Relaxed structures: Cmc21 K2S3(110) on Pbca ZnSb(001)

1 cell of K2S3(110) on 1 of ZnSb(001), with [1-10] along [100]; the film is strained by +4.7% and +1.0% in the plane and −1.5% along its normal. The learned potential PET-MAD placed the film on the substrate, for up to three pairs of terminations. DFT then relaxed up to 6 Å on each side of the interface, with the rest of the substrate held and the rest of the film rigid, and the same atoms of each slab alone.

The interface (16 K, 24 S, 24 Sb and 24 Zn atoms), relaxed in r2SCAN+rVV10:
88
Lattice="6.194 0 0 0 7.6915 0 0 0 60.48" pbc="T T F"
Sb 5.323 0.52 7.084
Sb 3.958 4.362 7.08
Zn 5.973 2.819 8.045
Zn 3.3 6.662 8.023
Sb 2.211 3.234 8.989
Sb 0.875 7.08 8.99
Zn 3.727 1.141 9.254
Zn 5.531 5.002 9.257
Zn 0.305 0.861 11.097
Zn 2.79 4.704 11.096
Sb 5.266 3.227 11.255
Sb 4.025 7.071 11.254
Sb 2.216 0.639 13.02
Sb 0.881 4.485 13.02
Zn 3.338 3.038 13.158
Zn 5.953 6.884 13.158
Zn 0.241 3.038 15.159
Zn 2.856 6.884 15.159
Sb 5.313 0.639 15.297
Sb 3.978 4.485 15.297
Sb 2.216 3.206 17.068
Sb 0.881 7.052 17.068
Zn 3.338 0.808 17.206
Zn 5.953 4.654 17.206
Zn 0.241 0.808 19.207
Zn 2.856 4.654 19.207
Sb 5.313 3.206 19.345
Sb 3.978 7.052 19.345
Sb 2.216 0.639 21.117
Sb 0.881 4.485 21.117
Zn 3.338 3.038 21.255
Zn 5.953 6.884 21.255
Zn 0.241 3.038 23.256
Zn 2.856 6.884 23.256
Sb 5.313 0.639 23.394
Sb 3.978 4.485 23.394
Sb 2.204 3.195 25.147
Sb 0.9 7.058 25.159
Zn 3.378 0.806 25.33
Zn 5.913 4.68 25.316
Zn 2.459 4.987 27.151
Zn 0.408 0.899 27.28
Sb 5.316 3.201 27.405
Sb 4.017 7.066 27.462
Zn 2.947 2.919 28.506
Zn 6.149 6.862 29.205
Sb 2.247 0.603 29.253
Sb 0.821 4.378 29.276
S 5.313 7.268 31.438
K 2.438 6.084 31.799
S 0.429 0.763 32.555
K 5.747 4.101 32.895
S 2.64 3.372 33.353
S 0.986 7.346 34.228
K 4.102 0.603 34.33
S 3.314 4.607 34.903
S 4.743 3.476 35.938
K 1.565 2.231 36.203
K 0.355 6.052 37.037
S 3.424 7.303 37.241
S 4.785 0.793 38.297
K 3.964 4.343 38.886
S 0.833 3.462 39.084
S 5.43 7.296 39.888
K 2.293 0.498 40.087
S 1.479 4.635 40.688
S 2.838 3.44 41.732
K 5.907 2.206 41.934
K 4.713 6.052 42.805
S 1.588 7.303 43.009
S 2.949 0.793 44.065
K 2.128 4.343 44.655
S 5.191 3.462 44.852
S 3.594 7.296 45.657
K 0.457 0.498 45.855
S 5.837 4.635 46.456
S 1.002 3.44 47.5
K 4.071 2.206 47.703
K 2.873 6.042 48.557
S 5.981 7.29 48.775
S 1.164 0.768 49.84
K 0.318 4.356 50.48
S 3.386 3.48 50.55
S 1.732 7.301 51.487
K 4.799 0.367 51.586
S 4.056 4.41 52.299
K 1.997 2.337 53.268
S 5.112 2.997 53.388

The strained slab of Cmc21 K2S3(110) alone (16 K and 24 S atoms), relaxed in r2SCAN+rVV10:
40
Lattice="6.194 0 0 0 7.6915 0 0 0 35.84" pbc="T T F"
S 5.518 6.894 6.931
K 2.446 6.195 7.044
S 0.424 0.602 8.002
K 5.846 4.21 8.682
S 2.721 3.452 8.816
S 1.076 7.338 9.747
K 4.156 0.529 9.819
S 3.322 4.623 10.448
S 4.692 3.435 11.506
K 1.604 2.213 11.733
K 0.384 6.054 12.583
S 3.453 7.305 12.787
S 4.814 0.795 13.843
K 3.994 4.345 14.432
S 0.863 3.464 14.63
S 5.46 7.298 15.434
K 2.322 0.5 15.633
S 1.508 4.637 16.234
S 2.868 3.442 17.277
K 5.937 2.208 17.48
K 4.742 6.054 18.351
S 1.617 7.305 18.555
S 2.978 0.795 19.611
K 2.158 4.345 20.201
S 5.221 3.464 20.398
S 3.623 7.298 21.203
K 0.486 0.5 21.402
S 5.866 4.637 22.002
S 1.032 3.442 23.046
K 4.101 2.208 23.249
K 2.902 6.044 24.103
S 6.011 7.292 24.321
S 1.193 0.77 25.386
K 0.347 4.358 26.026
S 3.416 3.482 26.096
S 1.761 7.304 27.033
K 4.829 0.369 27.132
S 4.086 4.413 27.845
K 2.026 2.339 28.814
S 5.141 2.999 28.934
